Relaxed structures: Fm-3m Pd(110) on Fm-3m CaS(100)

3 cells of Pd(110) on 2 of CaS(100), with [001] along [011]; the film is strained by +3.1% and −2.8% in the plane and −0.4% along its normal. The learned potential PET-MAD placed the film on the substrate, for up to three pairs of terminations. DFT then relaxed up to 6 Å on each side of the interface, with the rest of the substrate held and the rest of the film rigid, and the same atoms of each slab alone.

The interface (Ca14Pd27S14), relaxed in r2SCAN+rVV10:
55
Lattice="4.0193 0 0 0 8.0386 0 0 0 43.2" pbc="T T F"
S 2.013 2.008 6.632
S 2.013 6.027 6.632
Ca 0.003 4.017 6.713
Ca 0.003 8.036 6.713
S 0.001 -0.001 9.507
Ca 2.012 2.009 9.472
S 0.001 4.019 9.507
Ca 2.012 6.028 9.472
Ca 0 0 12.329
S 2.01 2.01 12.329
Ca 0 4.019 12.329
S 2.01 6.029 12.329
S 0 0 15.172
Ca 2.01 2.01 15.172
S 0 4.019 15.172
Ca 2.01 6.029 15.172
Ca 0 0 18.014
S 2.01 2.01 18.014
Ca 0 4.019 18.014
S 2.01 6.029 18.014
Ca 2.009 6.034 20.791
S 4.019 0.018 20.854
Ca 2.009 2.014 20.857
S 4.019 4.01 20.854
S 2.009 6.039 23.502
S 2.008 2.021 23.749
Ca 4.018 4.081 23.735
Ca 4.018 7.997 23.736
Pd 2.006 0.71 25.826
Pd 2.007 3.349 25.824
Pd 2.005 6.049 25.809
Pd 4.016 4.708 27.111
Pd 4.015 7.394 27.112
Pd 4.016 2.031 27.16
Pd 2.006 0.691 28.516
Pd 2.006 3.387 28.514
Pd 2.005 6.058 28.469
Pd 4.015 2.048 29.881
Pd 4.015 4.73 29.862
Pd 4.015 7.404 29.862
Pd 2.005 0.715 31.236
Pd 2.005 3.394 31.236
Pd 2.005 6.074 31.236
Pd 4.015 2.054 32.574
Pd 4.015 4.734 32.574
Pd 4.015 7.413 32.574
Pd 2.006 0.716 33.932
Pd 2.006 3.395 33.932
Pd 2.006 6.075 33.932
Pd 4.017 2.052 35.342
Pd 4.017 4.732 35.342
Pd 4.017 7.412 35.342
Pd 2.009 0.711 36.591
Pd 2.009 3.39 36.591
Pd 2.009 6.07 36.591

The strained slab of Fm-3m Pd(110) alone (Pd27), relaxed in r2SCAN+rVV10:
27
Lattice="4.0193 0 0 0 8.0386 0 0 0 24" pbc="T T F"
Pd 2.006 0.715 6.646
Pd 2.005 3.394 6.643
Pd 2.005 6.074 6.644
Pd 4.014 2.057 7.878
Pd 4.014 4.736 7.877
Pd 4.014 7.415 7.879
Pd 2.002 0.719 9.293
Pd 2.002 3.399 9.292
Pd 2.002 6.078 9.292
Pd 4.011 2.058 10.649
Pd 4.011 4.737 10.648
Pd 4.012 7.417 10.649
Pd 2.002 0.718 12.009
Pd 2.002 3.397 12.009
Pd 2.002 6.077 12.009
Pd 4.013 2.057 13.347
Pd 4.013 4.736 13.347
Pd 4.013 7.416 13.347
Pd 2.003 0.719 14.705
Pd 2.003 3.398 14.705
Pd 2.003 6.077 14.705
Pd 4.014 2.055 16.114
Pd 4.014 4.735 16.114
Pd 4.014 7.414 16.114
Pd 2.006 0.713 17.364
Pd 2.006 3.393 17.364
Pd 2.006 6.072 17.364
